Relaxed point defects in Ag2HgSnSe4 (Pmn21)

Each is one defect in a periodic cell, named by the atoms that it adds and removes. Nearby atoms may have rearranged, and its site needn't be the most stable one. Unless it was free, the lattice is the bulk crystal's, which may come from another functional.

One Hg vacancy (Ag12Hg5Se24Sn6, charge -1, atomic moments summing to 0.8 μB), relaxed in r2SCAN+rVV10:
47
Lattice="0 7.4504 -7.073 8.3856 0 -7.073 -8.3856 -7.4504 -7.073" pbc="T T T"
Se 0.043 -2.301 -18.789
Se 1.959 1.372 -18.505
Ag -2.17 -1.211 -17.752
Se -0.014 2.678 -15.44
Se 4.138 2.281 -15.262
Se -0.007 -4.859 -15.135
Se -2.027 -1.164 -15.114
Se 2.037 -1.193 -15.095
Hg 4.2 4.774 -14.424
Hg -4.125 -2.615 -14.271
Sn -0.003 -2.48 -14.184
Ag -1.912 1.422 -14.194
Ag 1.833 1.36 -14.196
Se 0.039 -2.757 -11.677
Se 4.202 4.834 -11.662
Se -4.188 -2.588 -11.553
Se 4.172 -2.623 -11.629
Se -2.125 1.15 -11.583
Se 2.137 1.171 -11.585
Se -1.984 -6.149 -11.452
Se 6.26 1.181 -11.543
Sn -4.243 2.412 -10.779
Hg -0.029 2.655 -10.844
Sn -4.111 -5.024 -10.744
Ag -1.942 -1.396 -10.699
Ag 1.996 -1.359 -10.7
Ag -6.183 -1.104 -10.675
Sn 4.191 2.468 -10.742
Ag 2.204 6.19 -10.609
Se -4.222 -5.171 -8.158
Se 4.184 2.348 -8.174
Se -2.037 -1.185 -8.058
Se 2.041 -1.208 -8.059
Se -0.001 2.596 -8.094
Se 6.338 -1.16 -8.009
Se 2.064 6.261 -8.005
Hg -4.174 -2.659 -7.304
Sn -0.007 -2.551 -7.235
Sn 0.004 4.973 -7.203
Ag -2.07 1.324 -7.077
Ag 2.025 1.268 -7.074
Ag -6.371 -6.153 -6.927
Ag 6.307 1.357 -6.944
Se 0.032 -2.319 -4.657
Se 2.135 1.232 -4.471
Hg -0.014 2.699 -3.661
Ag -2.164 -1.347 -3.537

One Sn vacancy (Ag12Hg6Se24Sn5, charge -4), relaxed in r2SCAN+rVV10:
47
Lattice="0 7.4504 -7.073 8.3856 0 -7.073 -8.3856 -7.4504 -7.073" pbc="T T T"
Se 0.029 -2.343 -18.788
Se 2.135 1.213 -18.673
Ag -2.202 -1.331 -17.71
Se 4.141 2.352 -15.256
Se -0.022 -4.829 -15.248
Se 2.14 -1.275 -15.07
Se -2.01 -1.185 -15.096
Se 0.028 2.959 -14.958
Hg 3.886 4.944 -14.571
Hg -4.135 -2.649 -14.337
Ag 1.806 1.264 -14.251
Sn 0.056 -2.487 -14.23
Ag -1.798 1.366 -14.198
Se 0.031 -2.439 -11.707
Se 4.132 4.857 -11.67
Se -2.125 -6.246 -11.579
Se -4.109 -2.596 -11.607
Se 4.128 -2.6 -11.623
Se 6.193 1.102 -11.559
Se -2.128 1.196 -11.563
Se 2.094 1.236 -11.576
Sn 4.158 2.489 -10.804
Hg -0.057 2.982 -10.771
Sn -4.183 -4.985 -10.711
Sn -4.177 2.477 -10.745
Ag -6.173 -1.272 -10.614
Ag 1.919 6.046 -10.63
Ag -2.061 -1.263 -10.453
Hg 0.028 -4.913 -10.356
Ag 2.157 -1.228 -10.439
Se -4.119 -5.118 -8.158
Se 4.122 2.346 -8.212
Se 6.3 -1.186 -7.986
Se -0.072 2.591 -8.022
Se 2.072 6.272 -8.017
Se -1.662 -1.314 -7.947
Se 1.702 -1.328 -7.931
Hg -3.809 -2.501 -7.329
Ag 1.962 1.108 -7.251
Ag -2.165 1.096 -7.166
Sn -0.014 4.994 -7.225
Ag -6.348 -6.064 -7.132
Ag 6.301 1.365 -7.109
Se -0.036 -2.284 -4.967
Se 2.191 1.16 -4.545
Hg -0.032 2.558 -3.896
Ag -1.992 -1.517 -3.498

One Sn vacancy (Ag12Hg6Se24Sn5, charge -3, atomic moments summing to 0.7 μB), relaxed in r2SCAN+rVV10:
47
Lattice="0 7.4504 -7.073 8.3856 0 -7.073 -8.3856 -7.4504 -7.073" pbc="T T T"
Se 0.028 -2.34 -18.784
Se 2.131 1.222 -18.657
Ag -2.217 -1.338 -17.727
Se 4.161 2.343 -15.25
Se -0.004 -4.847 -15.242
Se -2.01 -1.175 -15.11
Se 2.118 -1.242 -15.066
Se 0.034 2.97 -14.952
Hg 3.955 4.922 -14.52
Hg -4.137 -2.656 -14.344
Sn 0.048 -2.496 -14.255
Ag 1.846 1.304 -14.245
Ag -1.847 1.382 -14.173
Se -0.004 -2.427 -11.725
Se 4.107 4.844 -11.652
Se -2.102 -6.247 -11.567
Se -4.124 -2.598 -11.62
Se 4.158 -2.596 -11.604
Se 6.195 1.098 -11.554
Se 2.072 1.237 -11.563
Se -2.087 1.218 -11.546
Sn 4.156 2.469 -10.789
Sn -4.173 -4.988 -10.724
Sn -4.168 2.47 -10.745
Hg -0.026 3.033 -10.749
Ag -6.171 -1.265 -10.609
Ag 1.897 6.059 -10.632
Ag -2.106 -1.26 -10.462
Ag 2.11 -1.24 -10.531
Hg 0.019 -4.854 -10.381
Se -4.127 -5.097 -8.169
Se 4.114 2.313 -8.191
Se 1.755 -1.361 -7.999
Se -1.684 -1.326 -7.961
Se 6.308 -1.203 -7.994
Se -0.078 2.562 -8.032
Se 2.061 6.253 -8.022
Hg -3.846 -2.475 -7.322
Ag 1.961 1.095 -7.2
Sn -0.008 4.963 -7.213
Ag -6.329 -6.091 -7.119
Ag -2.165 1.071 -7.145
Ag 6.321 1.356 -7.105
Se -0.026 -2.267 -5.012
Se 2.179 1.155 -4.523
Hg -0.047 2.573 -3.883
Ag -1.964 -1.502 -3.514

One interstitial Se atom (Ag12Hg6Se25Sn6, charge -2), loosely relaxed in r2SCAN+rVV10:
49
Lattice="0 7.4504 -7.073 8.3856 0 -7.073 -8.3856 -7.4504 -7.073" pbc="T T T"
Se -0.07 -0.101 -20.04
Se 2.274 1.361 -18.654
Ag -1.486 -1.133 -17.841
Se -0.065 2.666 -15.368
Se 6.203 5.777 -15.352
Se -2.104 -0.952 -15.242
Se 2.013 -0.899 -15.206
Se 4.23 2.189 -15.209
Se -0.02 -4.699 -14.751
Sn -0.034 -2.187 -14.384
Hg -4.05 -2.597 -14.244
Ag -2.157 1.56 -14.19
Hg 4.055 4.64 -14.208
Ag 1.908 1.561 -14.096
Se -0.059 -2.117 -11.782
Se -2.366 -6.011 -11.581
Se 4.073 -2.438 -11.61
Se -4.434 -2.314 -11.594
Se -2.09 1.345 -11.585
Se 4.674 4.808 -11.604
Se 6.174 0.907 -11.464
Se 2.146 1.387 -11.533
Hg -0.032 -4.717 -11.163
Ag 2.596 6.125 -10.909
Sn -4.33 -4.718 -10.658
Ag -6.767 -1.192 -10.744
Sn 4.29 2.462 -10.67
Sn -4.133 2.636 -10.677
Ag -2.263 -1.193 -10.639
Ag 2.054 -1.087 -10.582
Hg -0.052 2.798 -10.568
Se 2.138 5.866 -8.334
Se -4.431 -4.966 -8.092
Se 4.344 2.316 -8.1
Se 2.063 -1.18 -7.986
Se -2.117 -1.138 -8.014
Se 0.078 2.545 -7.99
Ag 6.312 0.807 -7.363
Ag -6.313 -6.614 -7.261
Sn -0.047 -2.467 -7.311
Hg -4.372 -2.476 -7.236
Ag 2.135 1.348 -6.978
Sn 0.005 5.005 -7.02
Ag -1.949 1.373 -6.931
Se 0.296 -2.335 -4.772
Se 0.084 4.249 -4.529
Se 2.155 1.175 -4.374
Ag -1.946 -1.715 -3.762
Hg -0.137 2 -3.112

One interstitial Se atom (Ag12Hg6Se25Sn6, charge -1, atomic moments summing to 0.7 μB), loosely relaxed in r2SCAN+rVV10:
49
Lattice="0 7.4504 -7.073 8.3856 0 -7.073 -8.3856 -7.4504 -7.073" pbc="T T T"
Se -0.023 -0.085 -20.055
Se 2.276 1.347 -18.614
Ag -1.533 -1.008 -17.929
Se -2.06 -1.018 -15.28
Se -0.071 2.643 -15.325
Se 6.178 5.793 -15.312
Se 2.04 -0.966 -15.219
Se 4.265 2.181 -15.221
Se -0.115 -4.749 -14.787
Sn 0.003 -2.236 -14.376
Hg -4.037 -2.598 -14.28
Ag -2.142 1.455 -14.184
Ag 1.945 1.508 -14.153
Hg 4.023 4.603 -14.184
Se -0.047 -2.111 -11.787
Se -2.326 -5.954 -11.57
Se 4.082 -2.46 -11.593
Se -4.388 -2.384 -11.607
Se -2.072 1.309 -11.577
Se 2.151 1.358 -11.573
Se 4.604 4.838 -11.594
Se 6.146 0.922 -11.511
Hg 0.048 -4.665 -11.054
Ag 2.536 6.169 -10.857
Ag -6.674 -1.235 -10.763
Sn -4.368 -4.77 -10.651
Sn 4.268 2.472 -10.696
Sn -4.096 2.618 -10.684
Ag -2.253 -1.216 -10.62
Ag 2.071 -1.091 -10.574
Hg -0.013 2.765 -10.616
Se 2.149 5.996 -8.261
Se -4.396 -4.999 -8.084
Se 4.334 2.327 -8.126
Se 2.07 -1.2 -7.984
Se -2.096 -1.14 -8.005
Se 0.121 2.572 -8.021
Sn -0.037 -2.475 -7.283
Ag -6.384 -6.467 -7.231
Hg -4.32 -2.489 -7.21
Ag 6.192 0.762 -7.229
Sn -0.001 5.01 -7.063
Ag 2.152 1.319 -7.016
Ag -1.89 1.385 -6.972
Se 0.267 -2.328 -4.741
Se -0.013 4.349 -4.538
Se 2.09 1.214 -4.405
Ag -1.961 -1.663 -3.725
Hg -0.218 2.052 -3.17

One interstitial Hg atom (Ag12Hg7Se24Sn6, charge +2), relaxed in r2SCAN+rVV10:
49
Lattice="0 7.4504 -7.073 8.3856 0 -7.073 -8.3856 -7.4504 -7.073" pbc="T T T"
Se 2.015 1.246 -18.584
Ag -2.16 -1.414 -18.007
Hg 0.418 0.171 -16.728
Se -1.546 -0.926 -15.398
Se -0.005 -4.846 -15.226
Se 4.105 2.295 -15.194
Se 2.379 -1.368 -15.064
Se -0.148 2.726 -15.083
Hg 4.175 4.786 -14.392
Sn 0.202 -2.507 -14.321
Ag 1.872 1.208 -14.287
Ag -2.183 1.263 -14.033
Se -3.984 -2.688 -11.784
Se -8.261 -2.377 -11.828
Se 0.066 -2.128 -11.797
Se 4.082 -2.67 -11.658
Se 2.082 1.214 -11.664
Se 4.084 4.867 -11.676
Se 6.193 1.134 -11.595
Se -2.168 -6.24 -11.529
Se -2.184 1.175 -11.491
Sn 4.144 2.481 -10.861
Hg -0.017 2.717 -10.928
Sn -4.266 -4.993 -10.722
Hg -0.356 -4.415 -10.722
Ag -5.969 -1.541 -10.668
Sn -4.22 2.469 -10.653
Ag 2.107 6.213 -10.651
Ag 2.221 -1.193 -10.56
Ag -2.105 -1.298 -10.536
Se 4.354 2.176 -8.307
Se -4.284 -5.244 -8.163
Se 0.021 2.555 -8.189
Se 1.995 6.243 -8.06
Se 6.281 -1.171 -8.042
Se -1.99 -1.121 -7.99
Se 2.127 -1.068 -7.994
Sn -0.086 4.926 -7.316
Hg -3.791 -2.859 -7.228
Sn 0.1 -2.338 -7.167
Hg 3.561 4.359 -7.234
Ag -6.484 -6.221 -7.053
Ag -2.042 1.434 -7.083
Ag 2.126 1.471 -7.082
Ag 6.478 1.281 -7.001
Se -0.072 -2.242 -4.623
Se 2.078 1.223 -4.512
Hg -0.143 2.644 -3.802
Ag -2.315 -1.355 -3.546

One interstitial Hg atom (Ag12Hg7Se24Sn6, charge +1, atomic moments summing to 0.7 μB), relaxed in r2SCAN+rVV10:
49
Lattice="0 7.4504 -7.073 8.3856 0 -7.073 -8.3856 -7.4504 -7.073" pbc="T T T"
Se 0.052 -2.329 -18.895
Se 2.179 1.229 -18.68
Ag -2.143 -1.379 -17.696
Hg 0.083 0.054 -16.554
Se 4.049 2.277 -15.273
Se -0.009 -4.932 -15.214
Se -0.076 2.735 -15.185
Se 2.174 -1.429 -15.033
Se -2.095 -1.3 -15.033
Hg -4.362 -2.789 -14.354
Hg 4.19 4.759 -14.428
Sn 0.01 -2.602 -14.26
Ag 1.828 1.146 -14.294
Ag -2.036 1.275 -14.132
Se -4.079 -2.568 -11.67
Se 4.133 -2.602 -11.654
Se 0.068 -2.257 -11.732
Se 2.145 1.24 -11.674
Se 4.195 4.878 -11.692
Se -2.172 -6.253 -11.615
Se 6.24 1.169 -11.576
Se -2.086 1.202 -11.545
Hg -0.049 -4.694 -10.9
Hg 0.04 2.741 -10.916
Sn -4.2 -4.934 -10.762
Sn 4.194 2.507 -10.819
Ag -6.11 -1.335 -10.667
Sn -4.145 2.491 -10.743
Ag 2.224 6.231 -10.653
Ag -2.074 -1.28 -10.564
Ag 2.201 -1.167 -10.588
Se 4.166 2.253 -8.262
Se -4.199 -5.221 -8.209
Se -0.036 2.561 -8.183
Se 6.295 -1.2 -8.056
Se 2.027 6.236 -8.067
Se -2.036 -1.084 -7.997
Se 2.098 -1.116 -8.01
Sn -0.037 4.932 -7.313
Hg -3.869 -2.82 -7.238
Sn 0.039 -2.35 -7.181
Ag -6.377 -6.199 -7.112
Ag 6.318 1.301 -7.12
Ag 1.986 1.388 -7.063
Ag -2.13 1.46 -7.074
Se 0.021 -2.217 -4.628
Se 2.129 1.252 -4.492
Hg -0.068 2.684 -3.799
Ag -2.213 -1.346 -3.568

One interstitial Sn atom (Ag12Hg6Se24Sn7, charge +4), loosely relaxed in r2SCAN+rVV10:
49
Lattice="0 7.4504 -7.073 8.3856 0 -7.073 -8.3856 -7.4504 -7.073" pbc="T T T"
Se 0.047 -2.267 -18.702
Se 2.114 1.155 -18.375
Ag -2.242 -1.417 -17.788
Se -0.145 -4.855 -15.228
Se -2.371 -0.973 -15.213
Se 4.161 2.105 -15.119
Se 1.863 -1.422 -15.001
Se -0.047 2.575 -15.026
Hg -4.444 -2.552 -14.506
Sn -0.501 -2.43 -14.461
Hg 4.265 4.598 -14.288
Ag 1.939 1.096 -14.105
Ag -2.234 1.466 -14.052
Sn 2.29 -3.404 -13.205
Se 0.057 -2.476 -11.842
Se -4.123 -2.636 -11.734
Se -2.192 -6.351 -11.62
Se 4.041 4.82 -11.617
Se -2.094 1.083 -11.508
Se 2.106 1.121 -11.518
Se 6.178 1.149 -11.495
Sn -4.281 -5.052 -10.951
Hg -0.009 2.634 -10.875
Ag 2.325 -1.364 -10.651
Sn 4.121 2.468 -10.708
Hg -0.261 -4.876 -10.595
Sn -4.095 2.336 -10.568
Ag -6.051 -1.435 -10.5
Ag -2.189 -1.422 -10.549
Ag 2.118 6.21 -10.521
Se -4.367 -5.118 -8.303
Hg -3.174 -2.925 -8.058
Se 2.261 -1.266 -8.061
Se 4.028 2.394 -8.131
Se 0.053 2.727 -8.127
Se -1.684 -0.959 -8.02
Se 6.223 -1.202 -7.94
Se 1.89 6.506 -7.949
Sn 0.243 -2.467 -7.153
Ag 1.901 1.183 -7.151
Ag 6.194 1.376 -7.15
Sn -0.062 5.049 -7.123
Ag -1.931 1.646 -6.914
Ag -6.596 -6.038 -6.779
Se -3.995 -2.749 -4.621
Se 0.012 -2.322 -4.605
Se 2.017 1.153 -4.55
Hg -0.09 2.669 -3.879
Ag -2.052 -1.295 -3.415

One interstitial Sn atom (Ag12Hg6Se24Sn7, charge +2), loosely relaxed in r2SCAN+rVV10:
49
Lattice="0 7.4504 -7.073 8.3856 0 -7.073 -8.3856 -7.4504 -7.073" pbc="T T T"
Se -0.122 -2.27 -18.827
Se 2.104 1.145 -18.559
Ag -2.24 -1.319 -17.576
Se 0.007 -4.883 -15.176
Se 2.033 -1.261 -15.154
Se 4.142 2.344 -15.223
Se -0.073 2.586 -15.175
Se -2.054 -1.183 -15.023
Hg 4.264 4.891 -14.359
Hg -4.156 -2.67 -14.31
Sn -0.027 -2.525 -14.25
Ag 1.904 1.274 -14.183
Ag -2.049 1.312 -14.043
Sn 4.235 -0.09 -13.038
Se 0.106 -2.283 -11.704
Se 4.136 4.947 -11.662
Se -2.05 -6.322 -11.579
Se -4.202 -2.659 -11.597
Se -2.114 1.075 -11.476
Se 6.288 1.333 -11.523
Se 2.106 1.359 -11.5
Sn -4.124 -5.059 -10.801
Hg -0.024 -4.744 -10.847
Hg -0.312 2.876 -10.793
Ag -6.277 -1.372 -10.706
Ag 2.311 -1.176 -10.684
Sn -4.196 2.352 -10.724
Sn 4.206 2.641 -10.669
Ag -2.118 -1.47 -10.602
Ag 2.141 6.161 -10.499
Se -4.224 -5.367 -8.238
Se 4.183 2.313 -8.153
Se 2.061 -1.239 -8.083
Se 6.37 -1.193 -8.113
Se 0.116 2.58 -8.143
Se -2.059 -1.219 -8.013
Se 2.077 6.236 -7.946
Hg -4.205 -2.904 -7.576
Sn 0.032 -2.508 -7.204
Sn 0.009 4.946 -7.233
Ag 2.059 1.193 -7.081
Ag 6.328 1.286 -7.091
Ag -1.961 1.46 -7.149
Ag -6.431 -6.19 -6.989
Se -4.209 -2.731 -4.654
Se -0.009 -2.191 -4.664
Se 2.17 1.135 -4.509
Hg 0.372 2.86 -3.664
Ag -2.29 -1.233 -3.64

One interstitial Sn atom (Ag12Hg6Se24Sn7, charge +3, atomic moments summing to 0.8 μB), loosely relaxed in r2SCAN+rVV10:
49
Lattice="0 7.4504 -7.073 8.3856 0 -7.073 -8.3856 -7.4504 -7.073" pbc="T T T"
Se 0.065 -2.249 -18.741
Se 2.106 1.174 -18.383
Ag -2.205 -1.43 -17.754
Se -0.178 -4.831 -15.233
Se -2.374 -0.988 -15.189
Se 4.126 2.128 -15.128
Se -0.064 2.589 -15.072
Se 1.885 -1.381 -14.994
Hg -4.416 -2.605 -14.484
Sn -0.457 -2.406 -14.458
Hg 4.257 4.616 -14.295
Ag 1.896 1.133 -14.1
Ag -2.245 1.487 -14.091
Sn 2.318 -3.42 -13.168
Se -0.006 -2.388 -11.829
Se -4.143 -2.633 -11.717
Se -2.169 -6.355 -11.595
Se 4.08 4.815 -11.617
Se -2.115 1.095 -11.534
Se 2.124 1.102 -11.517
Se 6.209 1.164 -11.507
Sn -4.264 -5.052 -10.951
Hg -0.002 2.598 -10.856
Hg -0.223 -4.816 -10.667
Ag 2.309 -1.417 -10.686
Sn 4.139 2.459 -10.718
Sn -4.101 2.366 -10.575
Ag -6.069 -1.399 -10.487
Ag -2.212 -1.388 -10.522
Ag 2.143 6.2 -10.534
Se -4.418 -5.145 -8.321
Se 4.045 2.356 -8.151
Se 2.228 -1.278 -8.086
Se 0.063 2.681 -8.119
Hg -3.233 -2.95 -8.035
Se -1.751 -0.974 -7.974
Se 1.917 6.446 -7.965
Se 6.235 -1.201 -7.938
Sn 0.212 -2.474 -7.161
Sn -0.053 5.021 -7.159
Ag 1.929 1.155 -7.116
Ag 6.197 1.354 -7.105
Ag -1.971 1.651 -6.94
Ag -6.677 -6.093 -6.806
Se -3.941 -2.706 -4.556
Se 0.052 -2.362 -4.614
Se 2.023 1.157 -4.528
Hg -0.083 2.707 -3.863
Ag -1.972 -1.267 -3.412

One interstitial Sn atom (Ag12Hg6Se24Sn7, charge +1, atomic moments summing to 0.7 μB), relaxed in r2SCAN+rVV10:
49
Lattice="0 7.4504 -7.073 8.3856 0 -7.073 -8.3856 -7.4504 -7.073" pbc="T T T"
Se -0.135 -2.237 -18.835
Se 2.099 1.083 -18.588
Ag -2.269 -1.306 -17.572
Se -0.007 -4.899 -15.203
Se 4.154 2.352 -15.24
Se -0.116 2.582 -15.178
Se 2.044 -1.24 -15.128
Se -2.056 -1.191 -15.022
Hg 4.259 4.882 -14.373
Hg -4.131 -2.708 -14.3
Sn -0.019 -2.536 -14.258
Ag 1.908 1.343 -14.211
Ag -2.066 1.293 -14.01
Sn 4.207 -0.074 -13.048
Se 0.1 -2.301 -11.701
Se 4.126 4.951 -11.669
Se -2.053 -6.31 -11.567
Se -4.201 -2.66 -11.583
Se -2.106 1.066 -11.459
Se 2.095 1.358 -11.52
Se 6.296 1.35 -11.543
Sn -4.129 -5.062 -10.79
Hg 0.024 -4.764 -10.838
Sn -4.215 2.347 -10.758
Hg -0.271 2.853 -10.797
Ag -6.29 -1.425 -10.653
Ag 2.31 -1.186 -10.728
Sn 4.204 2.644 -10.66
Ag -2.11 -1.474 -10.591
Ag 2.123 6.139 -10.493
Se -4.218 -5.351 -8.227
Se 2.07 -1.22 -8.12
Se 6.378 -1.174 -8.113
Se 4.158 2.281 -8.131
Se 0.114 2.586 -8.127
Se -2.037 -1.216 -8.007
Se 2.103 6.226 -7.935
Hg -4.186 -2.879 -7.577
Sn 0.058 -2.505 -7.209
Ag -1.969 1.451 -7.161
Sn 0.015 4.964 -7.241
Ag 6.328 1.292 -7.08
Ag -6.435 -6.18 -7.009
Ag 2.037 1.178 -7.039
Se -4.162 -2.715 -4.674
Se -0.024 -2.198 -4.656
Se 2.153 1.138 -4.474
Hg 0.339 2.884 -3.684
Ag -2.265 -1.191 -3.628

Se in place of one Ag atom (Ag11Hg6Se25Sn6, charge +1), loosely relaxed in r2SCAN+rVV10:
48
Lattice="0 7.4504 -7.073 8.3856 0 -7.073 -8.3856 -7.4504 -7.073" pbc="T T T"
Se -0.012 -2.322 -18.792
Se 2.019 1.177 -18.354
Ag -2.183 -1.352 -17.655
Se 4.157 2.343 -15.293
Se 0.039 -4.823 -15.165
Se -0.043 2.602 -15.158
Se 2.156 -1.207 -15.095
Se -1.97 -1.076 -15.089
Hg -3.834 -2.799 -14.399
Sn 0.075 -2.424 -14.305
Hg 4.271 4.808 -14.334
Ag 2 1.291 -14.187
Ag -2.267 1.543 -14.21
Se -6.819 0.86 -13.616
Se -4.105 -2.567 -11.716
Se 0.094 -2.223 -11.747
Se -2.135 -6.301 -11.596
Se -2.091 1.18 -11.635
Se 2.166 1.218 -11.59
Se 4.122 4.894 -11.615
Se 6.276 1.138 -11.521
Hg 0.015 2.712 -10.923
Sn -4.15 -4.927 -10.795
Sn -4.105 2.493 -10.779
Sn 4.225 2.5 -10.791
Hg -0.37 -4.552 -10.735
Ag -6.176 -1.473 -10.587
Ag -2.096 -1.289 -10.583
Ag 2.284 -1.249 -10.617
Ag 2.181 6.313 -10.487
Se -4.456 -5.161 -8.296
Se 4.127 2.266 -8.232
Se -0.046 2.585 -8.17
Se 2.099 -1.224 -8.042
Se 6.367 -1.155 -8.032
Se -2.021 -1.138 -8.007
Se 2.157 6.14 -7.891
Hg -4.025 -2.763 -7.406
Sn 0.034 -2.454 -7.208
Ag 1.925 1.26 -7.154
Sn -0.03 4.92 -7.205
Ag 6.329 1.381 -7.11
Ag -2.092 1.379 -7.035
Se -4.193 -2.628 -4.666
Se 0.071 -2.246 -4.646
Se 2.197 1.224 -4.573
Hg 0.038 2.626 -3.868
Ag -2.178 -1.409 -3.54

Se in place of one Hg atom (Ag12Hg5Se25Sn6, charge +2), relaxed in r2SCAN+rVV10:
48
Lattice="0 7.4504 -7.073 8.3856 0 -7.073 -8.3856 -7.4504 -7.073" pbc="T T T"
Se 0.054 -2.289 -18.797
Se 2.129 1.105 -18.618
Ag -2.152 -1.407 -17.664
Se -0.004 -4.939 -15.269
Se 4.172 2.309 -15.274
Se -2.057 -1.196 -15.056
Se 0.007 2.633 -15.132
Se 2.085 -1.247 -15
Hg -4.223 -2.702 -14.399
Sn -0.006 -2.568 -14.433
Hg 4.253 4.778 -14.349
Ag 2.023 1.312 -14.172
Ag -2.052 1.358 -14.161
Se 4.154 -2.638 -11.665
Se 0.125 -2.476 -11.716
Se -4.134 -2.541 -11.646
Se 6.221 1.135 -11.571
Se -2.11 1.176 -11.585
Se 2.11 1.215 -11.591
Se 4.143 4.873 -11.634
Se -2.103 -6.27 -11.516
Sn -4.184 2.451 -10.756
Sn 4.197 2.491 -10.758
Hg -0.014 2.696 -10.787
Sn -4.211 -4.907 -10.727
Se -0.102 -4.666 -10.74
Ag -2.015 -1.347 -10.676
Ag 2.246 -1.22 -10.587
Ag 2.107 6.175 -10.595
Ag -6.161 -1.325 -10.518
Se -4.243 -5.17 -8.179
Se 4.172 2.278 -8.191
Se -2.052 -1.152 -8.073
Se 0 2.614 -8.093
Se 2.091 -1.175 -8.003
Se 6.323 -1.143 -7.995
Se 2.06 6.276 -8.01
Hg -4.076 -2.704 -7.301
Sn 0.01 -2.377 -7.195
Sn -0.005 4.996 -7.221
Ag -2.048 1.358 -7.076
Ag -6.431 -6.151 -7.003
Ag 1.991 1.317 -7.044
Ag 6.362 1.364 -7.01
Se -0.038 -2.292 -4.643
Se 2.175 1.203 -4.47
Hg -0.059 2.655 -3.931
Ag -2.22 -1.349 -3.5

Se in place of one Hg atom (Ag12Hg5Se25Sn6, charge +1, atomic moments summing to 0.7 μB), relaxed in r2SCAN+rVV10:
48
Lattice="0 7.4504 -7.073 8.3856 0 -7.073 -8.3856 -7.4504 -7.073" pbc="T T T"
Se 0.083 -2.288 -18.8
Se 2.151 1.16 -18.588
Ag -2.125 -1.461 -17.671
Se 4.227 2.302 -15.285
Se 0.043 -4.89 -15.234
Se 0.149 2.573 -15.154
Se -2.049 -1.168 -15.093
Se 2.097 -1.247 -15.073
Hg -4.188 -2.663 -14.4
Sn 0.007 -2.514 -14.372
Hg 4.218 4.769 -14.389
Ag -1.974 1.401 -14.196
Ag 2.146 1.243 -14.108
Se 0.073 -2.356 -11.771
Se -4.135 -2.585 -11.655
Se 4.157 4.85 -11.657
Se 6.22 1.142 -11.561
Se -2.075 1.193 -11.606
Se -2.183 -6.285 -11.527
Se 2.117 1.192 -11.535
Sn -4.172 2.427 -10.783
Sn 4.189 2.482 -10.752
Hg -0.022 2.714 -10.817
Sn -4.286 -4.941 -10.732
Ag -2.064 -1.289 -10.664
Se -0.586 -4.563 -10.622
Ag -6.111 -1.26 -10.59
Ag 2.222 -1.305 -10.612
Ag 2.162 6.179 -10.582
Se -4.218 -5.197 -8.179
Se 4.185 2.302 -8.184
Se -2.053 -1.197 -8.054
Se 0.013 2.606 -8.103
Se 2.057 -1.204 -8.019
Se 6.324 -1.151 -7.972
Se 2.052 6.277 -8.001
Hg -4.122 -2.72 -7.29
Sn -0.004 -2.462 -7.2
Sn -0.002 4.978 -7.215
Ag -2.016 1.314 -7.078
Ag 2.012 1.288 -7.077
Ag 6.392 1.385 -7.058
Ag -6.403 -6.145 -6.965
Se -4.187 -2.635 -4.578
Se -0.004 -2.275 -4.647
Se 2.091 1.199 -4.486
Hg -0.098 2.685 -3.847
Ag -2.186 -1.344 -3.478

Ag in place of one Se atom (Ag13Hg6Se23Sn6, charge +1), relaxed in r2SCAN+rVV10:
48
Lattice="0 7.4504 -7.073 8.3856 0 -7.073 -8.3856 -7.4504 -7.073" pbc="T T T"
Se 0.056 -2.334 -18.814
Se 2.127 1.186 -18.519
Ag -2.164 -1.449 -17.769
Ag 0.026 2.012 -15.297
Se 4.114 2.496 -15.262
Se 0.027 -4.853 -15.172
Se -1.987 -1.17 -15.182
Se 2.05 -1.23 -15.204
Hg -4.201 -2.614 -14.433
Hg 4.169 5.013 -14.382
Sn 0.027 -2.487 -14.281
Ag 2.375 1.03 -14.019
Ag -2.34 1.112 -14.025
Se -4.065 -2.612 -11.7
Se 4.097 -2.571 -11.691
Se 0.05 -2.247 -11.714
Se 4.122 4.846 -11.649
Se -2.116 -6.319 -11.458
Se 6.219 1.144 -11.538
Se -2.095 1.246 -11.478
Se 2.067 1.254 -11.484
Hg -0.041 -4.762 -11.106
Sn -4.196 -4.952 -10.745
Ag -6.108 -1.372 -10.724
Sn -4.184 2.542 -10.746
Sn 4.189 2.486 -10.739
Hg -0.009 2.878 -10.733
Ag 2.105 6.149 -10.606
Ag -2.133 -1.284 -10.538
Ag 2.204 -1.229 -10.498
Se -4.213 -5.048 -8.169
Se 4.193 2.333 -8.168
Se -0.029 2.575 -8.064
Se 1.914 -1.203 -7.95
Se -1.9 -1.148 -7.975
Se 6.365 -1.111 -8.037
Se 2.042 6.299 -8.012
Sn -0.013 -2.842 -7.301
Hg -4.016 -2.536 -7.337
Sn -0.008 4.971 -7.223
Ag 2.036 1.311 -7.069
Ag -6.363 -6.131 -6.981
Ag -2.156 1.421 -7.041
Ag 6.369 1.37 -6.995
Se -0.032 -2.236 -4.746
Se 2.152 1.199 -4.47
Hg -0.053 2.639 -3.793
Ag -2.21 -1.402 -3.546
